Relaxed structures from a DFT study of the aqueous equilibrium [Fe(OH)2(H2O)4] ⇌ [Fe(OH)3(H2O)]⁻ + 2 H2O + H⁺

They can include metastable forms and fragments. Learned potentials proposed many of the starting structures.

A dissolved species with 12 outer waters (1 Fe, 31 H and 17 O atoms, charge -1, quintet), relaxed in B3LYP-D4 in a continuum of water:
49
pbc="F F F"
Fe -0.373 0.319 0.119
O -0.446 1.115 -1.765
O 0.123 1.529 1.628
O -0.954 -1.585 0.101
O -2.609 1.053 0.37
H 0.112 2.467 1.351
H -2.591 1.914 -0.101
H -1.88 -1.649 -0.188
H 0.422 1.159 -2.195
H -2.656 1.258 1.332
O 1.891 -0.298 -0.052
H 2.292 0.102 0.754
H 2.116 -1.254 0.026
O -0.737 -2.306 2.618
H -0.856 -2.065 1.643
H -0.997 -3.236 2.686
O 2.386 0.667 2.479
H 1.499 1.11 2.232
H 2.963 1.357 2.836
O -3.726 -1.054 -1.083
H -3.495 -0.3 -0.5
H -3.197 -0.869 -1.895
O 2.639 -2.919 0.554
H 2.462 -2.676 1.504
H 3.595 -3.057 0.485
O 0.538 -3.242 -1.311
H -0.068 -2.617 -0.806
H 1.325 -3.291 -0.732
O 1.386 -1.904 -3.589
H 1.757 -1.052 -3.278
H 1.083 -2.362 -2.769
O -2.092 1.416 3.059
H -2.256 2.284 3.456
H -1.19 1.491 2.614
O -2.046 -0.4 -3.195
H -1.415 0.199 -2.677
H -2.447 0.171 -3.866
O -1.829 3.199 -1.208
H -1.244 2.436 -1.558
H -2.226 3.631 -1.978
O 2.388 0.551 -2.573
H 3.308 0.803 -2.745
H 2.352 0.292 -1.619
O 1.965 -2.041 3.021
H 2.142 -1.078 2.928
H 0.983 -2.129 2.926
O -0.199 4.255 0.711
H 0.589 4.627 0.288
H -0.784 3.98 -0.038

A dissolved species with 12 outer waters (1 Fe, 31 H and 17 O atoms, charge -1, quintet), relaxed in B3LYP-D4 in a continuum of water:
49
pbc="F F F"
Fe 0.553 -0.314 -0.812
O -0.342 -0.083 -2.644
O 1.827 1.166 -0.306
O 0.029 -1.919 0.214
O -1.213 1.016 -0.038
H 1.472 2.051 -0.508
H -1.488 1.52 -0.834
H -0.922 -2.13 0.143
H 0.17 -0.42 -3.392
H -0.893 1.709 0.59
O 2.348 -1.362 -1.824
H 3.148 -0.83 -1.616
H 2.583 -2.299 -1.616
O 1.347 -4.064 0.872
H 0.717 -4.8 0.889
H 0.801 -3.246 0.619
O -0.035 -1.021 2.743
H 0.034 -1.399 1.819
H 0.559 -0.239 2.71
O -2.551 2.222 3.427
H -3.374 2.71 3.271
H -2.679 1.35 2.979
O -2.746 -1.115 -2.376
H -1.823 -0.727 -2.511
H -3.35 -0.364 -2.475
O -2.573 -0.175 2.031
H -2.268 0.27 1.207
H -1.719 -0.506 2.409
O -1.239 2.326 -2.497
H -1.967 2.498 -3.111
H -0.876 1.401 -2.714
O -0.425 2.94 1.787
H 0.331 2.415 2.142
H -1.174 2.792 2.411
O 1.629 1.205 2.298
H 1.79 1.172 1.294
H 2.485 1.393 2.709
O 4.233 0.541 -1.037
H 3.328 0.905 -0.759
H 4.517 1.093 -1.781
O 3.012 -3.976 -1.246
H 2.399 -4.117 -0.475
H 2.688 -4.57 -1.94
O 0.447 3.813 -0.807
H 0.065 3.648 0.078
H -0.172 3.374 -1.429
O -2.874 -2.344 0.091
H -2.931 -1.656 0.783
H -2.879 -1.853 -0.767

A dissolved species with 12 outer waters (1 Fe, 31 H and 17 O atoms, charge -1, quintet), relaxed in B3LYP-D4 in a continuum of water:
49
pbc="F F F"
Fe 0.271 0.531 -0.203
O -0.26 0.918 -2.111
O 1.944 1.633 0.255
O -0.49 -0.671 1.175
O -1.183 2.161 0.412
H 1.748 2.557 0.466
H -1.232 2.803 -0.33
H -1.437 -0.824 1.015
H 0.315 0.527 -2.782
H -0.853 2.641 1.208
O 1.758 -1.077 -1.032
H 2.441 -0.501 -1.449
H 2.222 -1.511 -0.27
O 0.14 -2.709 -2.487
H 0.783 -2.13 -2.005
H 0.684 -3.384 -2.92
O 0.365 -3.047 1.688
H 0.089 -3.28 2.586
H 0.027 -2.095 1.529
O 2.937 0.373 2.292
H 2.603 0.922 1.5
H 3.749 0.801 2.6
O 3.442 0.989 -1.787
H 4.36 0.886 -1.494
H 2.943 1.355 -0.988
O 0.383 0.5 3.419
H 1.341 0.462 3.203
H -0.038 0.052 2.63
O 2.925 -2.155 1.181
H 2.989 -1.293 1.657
H 2.079 -2.556 1.49
O -1.377 -3.727 -0.41
H -0.768 -3.625 0.356
H -0.847 -3.411 -1.181
O -1.286 3.363 -2.109
H -0.842 2.474 -2.239
H -2.239 3.163 -2.237
O -3.019 -1.594 0.024
H -2.495 -2.423 -0.137
H -3.901 -1.89 0.293
O -2.742 -0.029 -2.288
H -1.79 0.286 -2.234
H -2.879 -0.569 -1.479
O -0.152 3.09 2.782
H 0.032 2.163 3.093
H -0.798 3.446 3.409
O -3.957 2.392 -2.334
H -3.584 1.471 -2.271
H -4.401 2.541 -1.487
